Relaxed structures: amorphous Ta0.8Ti0.2O2.4 on 4H-SiC

The learned potential PET-MAD made the insulator by melting and quenching. DFT then relaxed each cell, the stacks only partly.

A periodic stack with two interfaces, and hydrogen caps where the channel is cut (C120H24O72Si120Ta20Ti5), relaxed in r2SCAN:
361
Lattice="9.2284 5.328 0 -9.2284 5.328 0 0 0 45.2195" pbc="T T T"
Si -1.553 2.674 0.043
Si -6.159 5.327 0.015
Si 3.055 5.344 0.04
Si 6.123 5.35 0.043
Si 1.543 8.01 0.02
Si -4.6 2.681 0.095
Si -3.086 5.33 0.066
C 3.06 1.802 0.539
C -1.537 9.763 0.545
C -0.008 1.754 0.599
C 1.515 4.446 0.588
C -4.625 4.451 0.648
C -3.105 7.119 0.639
C -0.002 7.1 0.569
C -3.077 1.788 0.661
C -7.687 4.439 0.657
C -1.55 4.444 0.672
C 4.589 4.464 0.669
C 3.072 7.117 0.652
Si -3.074 1.778 2.537
Si 0.002 1.768 2.497
Si 3.071 1.783 2.482
Si -4.616 4.442 2.533
Si -1.536 4.441 2.529
Si 1.531 4.438 2.497
Si 4.608 4.441 2.531
Si -3.082 7.109 2.514
Si 0 7.1 2.491
Si 3.074 7.106 2.534
Si -1.534 9.765 2.483
Si 1.537 9.767 2.523
C -1.538 0.888 3.142
C 1.538 0.888 3.142
C -6.152 3.552 3.142
C -3.076 3.552 3.142
C 0 3.552 3.142
C 3.076 3.552 3.142
C 6.152 3.552 3.142
C -4.614 6.216 3.142
C -1.538 6.216 3.142
C 1.538 6.216 3.142
C 4.614 6.216 3.142
C 0 8.88 3.142
Si -1.538 0.888 5.036
Si 1.538 0.888 5.036
Si -6.152 3.552 5.036
Si -3.076 3.552 5.036
Si 0 3.552 5.036
Si 3.076 3.552 5.036
Si 6.152 3.552 5.036
Si -4.614 6.216 5.036
Si -1.538 6.216 5.036
Si 1.538 6.216 5.036
Si 4.614 6.216 5.036
Si 0 8.88 5.036
C -3.076 1.776 5.666
C 0 1.776 5.666
C 3.076 1.776 5.666
C -7.69 4.44 5.666
C -4.614 4.44 5.666
C -1.538 4.44 5.666
C 1.538 4.44 5.666
C 4.614 4.44 5.666
C 7.69 4.44 5.666
C -3.076 7.104 5.666
C 0 7.104 5.666
C 3.076 7.104 5.666
Si -3.076 1.776 7.554
Si 0 1.776 7.554
Si 3.076 1.776 7.554
Si -7.69 4.44 7.554
Si -4.614 4.44 7.554
Si -1.538 4.44 7.554
Si 1.538 4.44 7.554
Si 4.614 4.44 7.554
Si 7.69 4.44 7.554
Si -3.076 7.104 7.554
Si 0 7.104 7.554
Si 3.076 7.104 7.554
C 0 0 8.178
C -4.614 2.664 8.178
C -1.538 2.664 8.178
C 1.538 2.664 8.178
C 4.614 2.664 8.178
C -6.152 5.328 8.178
C -3.076 5.328 8.178
C 0 5.328 8.178
C 3.076 5.328 8.178
C 6.152 5.328 8.178
C -1.538 7.992 8.178
C 1.538 7.992 8.178
Si 0 0 10.071
Si -4.614 2.664 10.071
Si -1.538 2.664 10.071
Si 1.538 2.664 10.071
Si 4.614 2.664 10.071
Si -6.152 5.328 10.071
Si -3.076 5.328 10.071
Si 0 5.328 10.071
Si 3.076 5.328 10.071
Si 6.152 5.328 10.071
Si -1.538 7.992 10.071
Si 1.538 7.992 10.071
C -3.076 1.776 10.702
C 0 1.776 10.702
C 3.076 1.776 10.702
C -7.69 4.44 10.702
C -4.614 4.44 10.702
C -1.538 4.44 10.702
C 1.538 4.44 10.702
C 4.614 4.44 10.702
C 7.69 4.44 10.702
C -3.076 7.104 10.702
C 0 7.104 10.702
C 3.076 7.104 10.702
H -3.076 1.776 11.772
H 0 1.776 11.772
H 3.076 1.776 11.772
H -7.69 4.44 11.772
H -4.614 4.44 11.772
H -1.538 4.44 11.772
H 1.538 4.44 11.772
H 4.614 4.44 11.772
H 7.69 4.44 11.772
H -3.076 7.104 11.772
H 0 7.104 11.772
H 3.076 7.104 11.772
H -3.076 1.776 15.632
H 0 1.776 15.632
H 3.076 1.776 15.632
H -7.69 4.44 15.632
H -4.614 4.44 15.632
H -1.538 4.44 15.632
H 1.538 4.44 15.632
H 4.614 4.44 15.632
H 7.69 4.44 15.632
H -3.076 7.104 15.632
H 0 7.104 15.632
H 3.076 7.104 15.632
C -3.076 1.776 16.702
C 0 1.776 16.702
C 3.076 1.776 16.702
C -7.69 4.44 16.702
C -4.614 4.44 16.702
C -1.538 4.44 16.702
C 1.538 4.44 16.702
C 4.614 4.44 16.702
C 7.69 4.44 16.702
C -3.076 7.104 16.702
C 0 7.104 16.702
C 3.076 7.104 16.702
Si 0 0 17.333
Si -4.614 2.664 17.333
Si -1.538 2.664 17.333
Si 1.538 2.664 17.333
Si 4.614 2.664 17.333
Si -6.152 5.328 17.333
Si -3.076 5.328 17.333
Si 0 5.328 17.333
Si 3.076 5.328 17.333
Si 6.152 5.328 17.333
Si -1.538 7.992 17.333
Si 1.538 7.992 17.333
C 0 0 19.227
C -4.614 2.664 19.227
C -1.538 2.664 19.227
C 1.538 2.664 19.227
C 4.614 2.664 19.227
C -6.152 5.328 19.227
C -3.076 5.328 19.227
C 0 5.328 19.227
C 3.076 5.328 19.227
C 6.152 5.328 19.227
C -1.538 7.992 19.227
C 1.538 7.992 19.227
Si -3.076 1.776 19.85
Si 0 1.776 19.85
Si 3.076 1.776 19.85
Si -7.69 4.44 19.85
Si -4.614 4.44 19.85
Si -1.538 4.44 19.85
Si 1.538 4.44 19.85
Si 4.614 4.44 19.85
Si 7.69 4.44 19.85
Si -3.076 7.104 19.85
Si 0 7.104 19.85
Si 3.076 7.104 19.85
C -3.076 1.776 21.738
C 0 1.776 21.738
C 3.076 1.776 21.738
C -7.69 4.44 21.738
C -4.614 4.44 21.738
C -1.538 4.44 21.738
C 1.538 4.44 21.738
C 4.614 4.44 21.738
C 7.69 4.44 21.738
C -3.076 7.104 21.738
C 0 7.104 21.738
C 3.076 7.104 21.738
Si -1.538 0.888 22.369
Si 1.538 0.888 22.369
Si -6.152 3.552 22.369
Si -3.076 3.552 22.369
Si 0 3.552 22.369
Si 3.076 3.552 22.369
Si 6.152 3.552 22.369
Si -4.614 6.216 22.369
Si -1.538 6.216 22.369
Si 1.538 6.216 22.369
Si 4.614 6.216 22.369
Si 0 8.88 22.369
C -1.538 0.888 24.262
C 1.538 0.888 24.262
C -6.152 3.552 24.262
C -3.076 3.552 24.262
C 0 3.552 24.262
C 3.076 3.552 24.262
C 6.152 3.552 24.262
C -4.614 6.216 24.262
C -1.538 6.216 24.262
C 1.538 6.216 24.262
C 4.614 6.216 24.262
C 0 8.88 24.262
Si -3.076 1.776 24.904
Si 0.01 1.771 24.903
Si -7.689 4.439 24.915
Si -4.615 4.435 24.897
Si -1.535 4.441 24.861
Si 1.537 4.431 24.904
Si 4.617 4.436 24.908
Si -6.152 7.102 24.887
Si -3.075 7.107 24.897
Si 0 7.103 24.872
Si 3.075 7.101 24.871
Si -1.538 9.767 24.887
C -1.524 4.441 26.716
C -6.14 7.095 26.747
C 0.005 7.097 26.745
C 3.072 7.085 26.732
C -3.068 1.78 26.819
C 0.027 1.762 26.806
C -4.607 4.422 26.794
C 1.536 4.415 26.829
C 4.625 4.429 26.822
C -3.063 7.106 26.802
C -1.535 9.763 26.755
C 1.548 9.758 26.839
Si -1.502 2.678 27.351
Si -6.124 5.336 27.428
Si -3.059 5.316 27.355
Si -0.009 5.33 27.358
Si 3.078 5.321 27.383
Si 6.176 5.321 27.425
Si -4.616 7.962 27.427
Si -1.513 8.002 27.379
Si 1.544 7.96 27.372
Si 4.585 7.969 27.404
Si -0.014 10.64 27.445
Si 1.578 2.623 27.456
O -1.381 2.897 28.978
O -2.908 5.259 28.978
O -0.157 5.425 29.033
O 3.045 5.43 29.027
O -6.034 5.484 29.042
O 1.512 7.734 29.023
O 4.338 7.834 29.026
O -1.322 8.039 29.03
O 1.777 2.521 29.108
O 6.287 5.322 29.052
O 9.052 5.3 29.057
O -4.725 7.844 29.058
Ta -1.724 4.328 30.15
Ta 3.185 6.877 30.239
Ta -6.078 7.074 30.223
Ta -0.083 7.109 30.28
Ta 7.637 4.893 30.376
O -3.281 3.578 30.94
O -1.337 6.057 31.155
O 1.476 6.507 31.199
O -0.016 8.933 31.215
O -7.28 5.86 31.348
O 6.298 3.846 31.431
O -4.624 5.989 31.436
O 4.303 5.998 31.439
O 3.131 8.679 31.387
O -1.499 0.898 31.48
O 3.485 3.131 31.56
O -0.717 3.509 31.692
Ta -4.553 4.335 32.106
Ti 4.75 4.327 32.133
Ta 1.475 9.674 32.306
Ta -1.314 3.539 33.417
O -3.166 3.902 33.502
O 1.173 8.032 33.489
O -5.922 4.503 33.603
O -8.589 5.358 33.626
O -0.496 5.142 33.909
O 4.961 4.696 33.965
O 2.508 5.436 34.091
Ta 0.96 6.348 34.22
O -0.673 2.168 34.475
Ta 0.423 0.698 35.401
Ti -5.819 3.985 35.405
Ta 4.139 5.579 35.422
O 3.759 7.455 35.458
O -7.372 4.783 35.913
O 0.737 6.608 36.01
O -5.155 7.303 36.12
O 8.248 5.199 36.212
O -4.481 4.777 36.268
O 1.213 2.119 36.379
O -2.068 6.369 36.452
O 3.043 4.573 36.576
O 5.654 5.428 36.557
Ti 2.776 2.811 37.033
Ta -3.777 6.407 37.132
Ti -0.405 6.702 37.497
Ta 7.006 4.416 37.558
O -0.806 8.422 37.737
O -3.424 8.32 37.824
O -1.27 5.411 38.683
O 2.971 2.327 38.755
O 0.979 6.463 38.808
O -4.244 5.915 38.892
O 7.381 5.435 39.056
Ta -0.035 5.541 40.083
Ta -5.218 6.937 40.249
Ti 8.046 5.428 40.794
O 0.936 4.139 40.947
O 0.358 9.899 40.926
O 4.044 3.345 40.972
O -6.51 5.937 41.141
O -0.523 6.935 41.216
O -0.723 1.784 41.303
O -3.505 6.701 41.279
O 6.688 4.321 41.431
O -1.525 4.577 41.428
O 4.365 6.063 41.435
O 2.756 8.508 41.387
Ta -0.223 3.331 42.348
Ta 5.033 4.403 42.26
Ta -7.459 4.61 42.271
Ta -2.04 6.271 42.338
Ta 3.373 7.174 42.563
O 1.24 2.779 43.512
O -8.92 5.163 43.522
O -0.215 5.181 43.529
O -4.617 2.668 43.636
O -1.53 2.733 43.642
O 4.684 2.995 43.576
O -6.214 5.221 43.606
O 3.069 5.495 43.59
O -1.654 7.738 43.56
O 1.73 8.074 43.567
O -3.061 5.35 43.663
O 5.941 5.408 43.656
Si 1.487 2.679 45.15
Si 4.614 2.722 45.195
Si -0.044 5.308 45.165
Si -1.567 7.961 45.181
Si 0.038 10.63 45.155

A periodic stack with two interfaces, and hydrogen caps where the channel is cut (C120H24O72Si120Ta20Ti5), relaxed in r2SCAN:
361
Lattice="9.2284 5.328 0 -9.2284 5.328 0 0 0 43.3495" pbc="T T T"
Si -1.536 2.65 0.014
Si 4.626 2.681 0.015
Si -3.103 5.265 0.01
Si -0.003 5.294 0.034
Si 3.081 5.318 0.015
Si 1.576 7.995 0.049
Si 1.537 2.67 0.063
C -3.057 7.086 0.543
C 3.095 1.793 0.648
C -4.661 4.422 0.58
C 1.546 4.442 0.637
C -7.696 4.452 0.622
C 4.648 4.458 0.596
C 0.031 7.08 0.622
C 6.147 7.098 0.586
C -1.506 9.758 0.573
C -0.002 1.777 0.651
C -1.545 4.425 0.66
C 3.084 7.076 0.663
Si -0.003 1.774 2.524
Si -7.694 4.445 2.511
Si -4.628 4.434 2.496
Si -1.539 4.436 2.528
Si 1.54 4.443 2.525
Si 4.623 4.448 2.502
Si -6.147 7.105 2.522
Si -3.071 7.099 2.486
Si 0.006 7.098 2.512
Si 3.08 7.096 2.528
Si 6.149 7.101 2.495
Si -1.53 9.767 2.489
C -1.538 0.888 3.142
C 1.538 0.888 3.142
C -6.152 3.552 3.142
C -3.076 3.552 3.142
C 0 3.552 3.142
C 3.076 3.552 3.142
C 6.152 3.552 3.142
C -4.614 6.216 3.142
C -1.538 6.216 3.142
C 1.538 6.216 3.142
C 4.614 6.216 3.142
C 0 8.88 3.142
Si -1.538 0.888 5.036
Si 1.538 0.888 5.036
Si -6.152 3.552 5.036
Si -3.076 3.552 5.036
Si 0 3.552 5.036
Si 3.076 3.552 5.036
Si 6.152 3.552 5.036
Si -4.614 6.216 5.036
Si -1.538 6.216 5.036
Si 1.538 6.216 5.036
Si 4.614 6.216 5.036
Si 0 8.88 5.036
C -3.076 1.776 5.666
C 0 1.776 5.666
C 3.076 1.776 5.666
C -7.69 4.44 5.666
C -4.614 4.44 5.666
C -1.538 4.44 5.666
C 1.538 4.44 5.666
C 4.614 4.44 5.666
C 7.69 4.44 5.666
C -3.076 7.104 5.666
C 0 7.104 5.666
C 3.076 7.104 5.666
Si -3.076 1.776 7.554
Si 0 1.776 7.554
Si 3.076 1.776 7.554
Si -7.69 4.44 7.554
Si -4.614 4.44 7.554
Si -1.538 4.44 7.554
Si 1.538 4.44 7.554
Si 4.614 4.44 7.554
Si 7.69 4.44 7.554
Si -3.076 7.104 7.554
Si 0 7.104 7.554
Si 3.076 7.104 7.554
C 0 0 8.178
C -4.614 2.664 8.178
C -1.538 2.664 8.178
C 1.538 2.664 8.178
C 4.614 2.664 8.178
C -6.152 5.328 8.178
C -3.076 5.328 8.178
C 0 5.328 8.178
C 3.076 5.328 8.178
C 6.152 5.328 8.178
C -1.538 7.992 8.178
C 1.538 7.992 8.178
Si 0 0 10.071
Si -4.614 2.664 10.071
Si -1.538 2.664 10.071
Si 1.538 2.664 10.071
Si 4.614 2.664 10.071
Si -6.152 5.328 10.071
Si -3.076 5.328 10.071
Si 0 5.328 10.071
Si 3.076 5.328 10.071
Si 6.152 5.328 10.071
Si -1.538 7.992 10.071
Si 1.538 7.992 10.071
C -3.076 1.776 10.702
C 0 1.776 10.702
C 3.076 1.776 10.702
C -7.69 4.44 10.702
C -4.614 4.44 10.702
C -1.538 4.44 10.702
C 1.538 4.44 10.702
C 4.614 4.44 10.702
C 7.69 4.44 10.702
C -3.076 7.104 10.702
C 0 7.104 10.702
C 3.076 7.104 10.702
H -3.076 1.776 11.772
H 0 1.776 11.772
H 3.076 1.776 11.772
H -7.69 4.44 11.772
H -4.614 4.44 11.772
H -1.538 4.44 11.772
H 1.538 4.44 11.772
H 4.614 4.44 11.772
H 7.69 4.44 11.772
H -3.076 7.104 11.772
H 0 7.104 11.772
H 3.076 7.104 11.772
H -3.076 1.776 15.632
H 0 1.776 15.632
H 3.076 1.776 15.632
H -7.69 4.44 15.632
H -4.614 4.44 15.632
H -1.538 4.44 15.632
H 1.538 4.44 15.632
H 4.614 4.44 15.632
H 7.69 4.44 15.632
H -3.076 7.104 15.632
H 0 7.104 15.632
H 3.076 7.104 15.632
C -3.076 1.776 16.702
C 0 1.776 16.702
C 3.076 1.776 16.702
C -7.69 4.44 16.702
C -4.614 4.44 16.702
C -1.538 4.44 16.702
C 1.538 4.44 16.702
C 4.614 4.44 16.702
C 7.69 4.44 16.702
C -3.076 7.104 16.702
C 0 7.104 16.702
C 3.076 7.104 16.702
Si 0 0 17.333
Si -4.614 2.664 17.333
Si -1.538 2.664 17.333
Si 1.538 2.664 17.333
Si 4.614 2.664 17.333
Si -6.152 5.328 17.333
Si -3.076 5.328 17.333
Si 0 5.328 17.333
Si 3.076 5.328 17.333
Si 6.152 5.328 17.333
Si -1.538 7.992 17.333
Si 1.538 7.992 17.333
C 0 0 19.227
C -4.614 2.664 19.227
C -1.538 2.664 19.227
C 1.538 2.664 19.227
C 4.614 2.664 19.227
C -6.152 5.328 19.227
C -3.076 5.328 19.227
C 0 5.328 19.227
C 3.076 5.328 19.227
C 6.152 5.328 19.227
C -1.538 7.992 19.227
C 1.538 7.992 19.227
Si -3.076 1.776 19.85
Si 0 1.776 19.85
Si 3.076 1.776 19.85
Si -7.69 4.44 19.85
Si -4.614 4.44 19.85
Si -1.538 4.44 19.85
Si 1.538 4.44 19.85
Si 4.614 4.44 19.85
Si 7.69 4.44 19.85
Si -3.076 7.104 19.85
Si 0 7.104 19.85
Si 3.076 7.104 19.85
C -3.076 1.776 21.738
C 0 1.776 21.738
C 3.076 1.776 21.738
C -7.69 4.44 21.738
C -4.614 4.44 21.738
C -1.538 4.44 21.738
C 1.538 4.44 21.738
C 4.614 4.44 21.738
C 7.69 4.44 21.738
C -3.076 7.104 21.738
C 0 7.104 21.738
C 3.076 7.104 21.738
Si -1.538 0.888 22.368
Si 1.538 0.888 22.368
Si -6.152 3.552 22.368
Si -3.076 3.552 22.368
Si 0 3.552 22.368
Si 3.076 3.552 22.368
Si 6.152 3.552 22.368
Si -4.614 6.216 22.368
Si -1.538 6.216 22.368
Si 1.538 6.216 22.368
Si 4.614 6.216 22.368
Si 0 8.88 22.368
C -1.538 0.888 24.262
C 1.538 0.888 24.262
C -6.152 3.552 24.262
C -3.076 3.552 24.262
C 0 3.552 24.262
C 3.076 3.552 24.262
C 6.152 3.552 24.262
C -4.614 6.216 24.262
C -1.538 6.216 24.262
C 1.538 6.216 24.262
C 4.614 6.216 24.262
C 0 8.88 24.262
Si 0.001 1.778 24.896
Si 3.072 1.777 24.906
Si -4.62 4.439 24.893
Si -1.535 4.444 24.904
Si 1.538 4.447 24.88
Si 4.61 4.439 24.879
Si -3.074 7.098 24.924
Si 0.004 7.106 24.9
Si 3.075 7.101 24.875
Si 6.148 7.099 24.886
Si -1.54 9.763 24.917
Si 1.536 9.765 24.879
C 4.6 4.437 26.749
C 1.528 9.766 26.743
C -0.003 1.786 26.793
C 3.06 1.784 26.817
C -4.64 4.435 26.784
C -1.533 4.447 26.806
C 1.535 4.468 26.753
C 0.019 7.114 26.792
C 3.076 7.096 26.756
C 6.137 7.093 26.771
C -1.547 9.759 26.841
C -3.076 7.086 26.861
Si 0.008 0.005 27.393
Si -1.553 2.652 27.379
Si 1.52 2.716 27.411
Si 4.602 2.673 27.41
Si -6.186 5.323 27.404
Si -3.1 5.283 27.443
Si 0.011 5.349 27.428
Si 3.075 5.332 27.367
Si 6.122 5.317 27.412
Si 1.568 8.007 27.388
Si 4.594 7.977 27.366
Si -1.508 7.965 27.48
O -1.698 2.619 29.006
O 4.576 2.848 29.041
O 1.464 3.017 29.023
O 5.916 5.248 29.041
O -6.326 5.276 29.035
O -9.063 5.355 29.013
O 4.547 7.922 29.034
O 1.755 8.072 29.034
O -3.172 4.995 29.065
O 0.143 5.41 29.084
O 3.091 5.37 29.066
O -1.35 7.817 29.101
Ta -2.859 3.493 30.241
Ta 4.707 4.336 30.249
Ti 1.452 4.469 30.163
Ta -7.728 4.913 30.318
Ta 3.188 7.426 30.479
Ti -0.305 7.364 30.567
O 1.566 6.425 30.997
O 0.142 8.993 31.057
O 3.026 3.718 31.159
O 1.739 1.109 31.34
O -1.756 4.479 31.317
O 4.392 6.042 31.317
O 2.651 8.99 31.286
O -4.281 3.041 31.473
O 5.865 3.697 31.51
O -2.036 1.96 31.577
O 0.685 3.67 31.64
O -1.571 7.074 31.895
Ta 2.163 2.507 32.654
Ta -0.976 3.187 32.687
Ti 5.607 6.952 32.753
Ta -3.117 7.65 32.868
O -5.107 7.684 33.035
O 0.321 2.088 33.44
O -2.701 3.136 33.8
O -0.776 4.694 33.893
O 6.755 5.859 33.895
O -6.782 6.136 33.854
O 4.233 7.106 33.925
O -3.535 6.036 33.976
O 2.114 3.911 34.131
O -2.612 8.677 34.224
Ta -2.256 4.781 35.047
Ta -5.385 6.273 34.992
Ta 7.51 4.86 35.291
O -0.307 8.885 35.265
Ti 4.533 7.964 35.507
O -4.214 4.463 35.607
O -1.575 6.422 35.689
O 3.55 2.571 35.826
Ta 2.179 4.109 35.976
O 1.113 5.807 36.161
O 2.996 8.096 36.329
O -0.922 0.914 36.439
O -6.361 5.462 36.443
Ta -0.042 7.325 36.4
O -1.68 3.611 36.46
O 6.341 4.394 36.669
O 5.427 6.957 36.719
O 3.6 4.961 36.846
O 0.924 3.072 37.056
Ta -0.751 2.407 37.627
O 0.834 8.806 37.566
Ta -6.721 4.122 37.706
Ta 5.221 5.42 37.847
O -1.018 7.294 37.948
O 6.68 6.309 38.87
O -1.415 3.578 39.066
O 5.258 3.791 39.074
O -6.958 5.414 39.111
O 3.436 8.389 39.094
O -0.019 1.45 39.379
O 3.818 5.748 39.398
O 2.666 2.715 39.596
O -1.034 9.47 39.608
O 1.119 6.936 39.732
Ta -0.64 7.592 39.844
O -1.805 6.129 39.9
Ta 3.887 3.889 40.312
Ti 7.716 5.7 40.298
Ta 1.632 1.199 40.485
Ta 2.981 7.228 40.468
Ta -1.587 4.437 40.725
O 0.106 0.251 41.649
O 6.41 5.344 41.629
O -1.532 2.688 41.711
O 4.579 2.85 41.72
O -3.116 4.949 41.745
O -0.111 5.111 41.73
O 3.087 5.312 41.678
O -6.4 5.582 41.706
O 4.403 7.776 41.673
O -1.211 7.917 41.693
O 1.525 2.664 41.793
O 1.779 8.028 41.792
Si 0.026 0.029 43.319
Si 6.207 5.33 43.275
Si -6.188 5.366 43.324
Si -1.472 7.969 43.294
Si 4.583 7.955 43.308
